Relaxed surfaces of Mo3Te4 (R-3)

Miller indices refer to the conventional cell with roughly a = 10.2 Å, c = 11.7 Å. A slab's termination, or an adsorbate's site, needn't be the most stable one. Unless it was free, the lattice is the bulk crystal's, which may come from another functional.

A (10-11) slab (12 Mo and 16 Te atoms), relaxed in RPBE:
28
Lattice="7.2918 0 0 -0.2685 7.2868 0 0 0 27.4249" pbc="T T F"
Te 1.086 5.989 7.307
Te 4.701 4.792 7.964
Te 0.371 2.265 8.346
Mo 6.082 7.11 8.305
Te 4.044 1.133 9.096
Mo 7.023 4.899 9.508
Mo 1.114 7.265 9.761
Mo 4.766 6.096 10.401
Mo 6.394 1.203 10.643
Te 2.096 4.967 10.982
Te 5.757 3.84 11.767
Mo -0.22 6.29 11.916
Te 1.427 1.388 12.116
Te 4.941 0.172 12.803
Te 0.74 5.721 14.622
Te 4.254 4.506 15.309
Mo 5.633 6.891 15.509
Te 7.215 2.054 15.658
Te 3.585 0.926 16.443
Mo 6.579 4.691 16.781
Mo 0.646 7.085 17.024
Mo 4.299 5.916 17.664
Mo 5.949 0.995 17.917
Te 1.636 4.761 18.329
Te 5.31 3.629 19.079
Mo 6.622 6.07 19.12
Te 0.98 1.102 19.46
Te 4.327 7.192 20.118

A (10-11) slab with H added as an adsorbate (1 H, 12 Mo and 16 Te atoms), relaxed in RPBE with the first 14 atoms held:
29
Lattice="7.2918 0 0 -0.2685 7.2868 0 0 0 27.4249" pbc="T T F"
Te 1.086 5.989 6.057
Te 4.701 4.792 6.714
Te 0.371 2.265 7.096
Mo 6.082 7.11 7.055
Te 4.044 1.133 7.846
Mo 7.023 4.899 8.258
Mo 1.114 7.265 8.511
Mo 4.766 6.096 9.151
Mo 6.394 1.203 9.393
Te 2.096 4.967 9.732
Te 5.757 3.84 10.517
Mo -0.22 6.29 10.666
Te 1.427 1.388 10.866
Te 4.941 0.172 11.553
Te 0.787 5.701 13.329
Te 4.307 4.488 14.035
Mo 5.677 6.856 14.253
Te -0.027 1.995 14.379
Te 3.671 0.882 15.276
Mo 6.655 4.641 15.493
Mo 0.721 7.031 15.748
Mo 4.401 5.809 16.434
Mo 6.054 0.925 16.673
Te 1.731 4.61 16.957
Te 5.414 3.583 17.831
Mo 6.787 5.955 17.82
H 3.403 6.198 18.08
Te 1.076 1.031 18.221
Te 4.635 7.191 18.987

A (10-11) slab with H added as an adsorbate (1 H, 12 Mo and 16 Te atoms), relaxed in RPBE with the first 14 atoms held:
29
Lattice="7.2918 0 0 -0.2685 7.2868 0 0 0 27.4249" pbc="T T F"
Te 1.086 5.989 6.057
Te 4.701 4.792 6.714
Te 0.371 2.265 7.096
Mo 6.082 7.11 7.055
Te 4.044 1.133 7.846
Mo 7.023 4.899 8.258
Mo 1.114 7.265 8.511
Mo 4.766 6.096 9.151
Mo 6.394 1.203 9.393
Te 2.096 4.967 9.732
Te 5.757 3.84 10.517
Mo -0.22 6.29 10.666
Te 1.427 1.388 10.866
Te 4.941 0.172 11.553
Te 0.743 5.739 13.363
Te 4.251 4.523 14.022
Mo 5.632 6.873 14.248
Te 7.183 2.03 14.415
Te 3.614 0.899 15.218
Mo 6.59 4.669 15.52
Mo 0.652 7.07 15.798
Mo 4.353 5.832 16.437
Mo 5.975 0.947 16.706
Te 1.669 4.69 17.017
Te 5.348 3.603 17.846
Mo 6.709 5.981 17.866
Te 0.978 1.05 18.277
Te 4.275 7.196 18.822
H 5.782 6.364 19.527
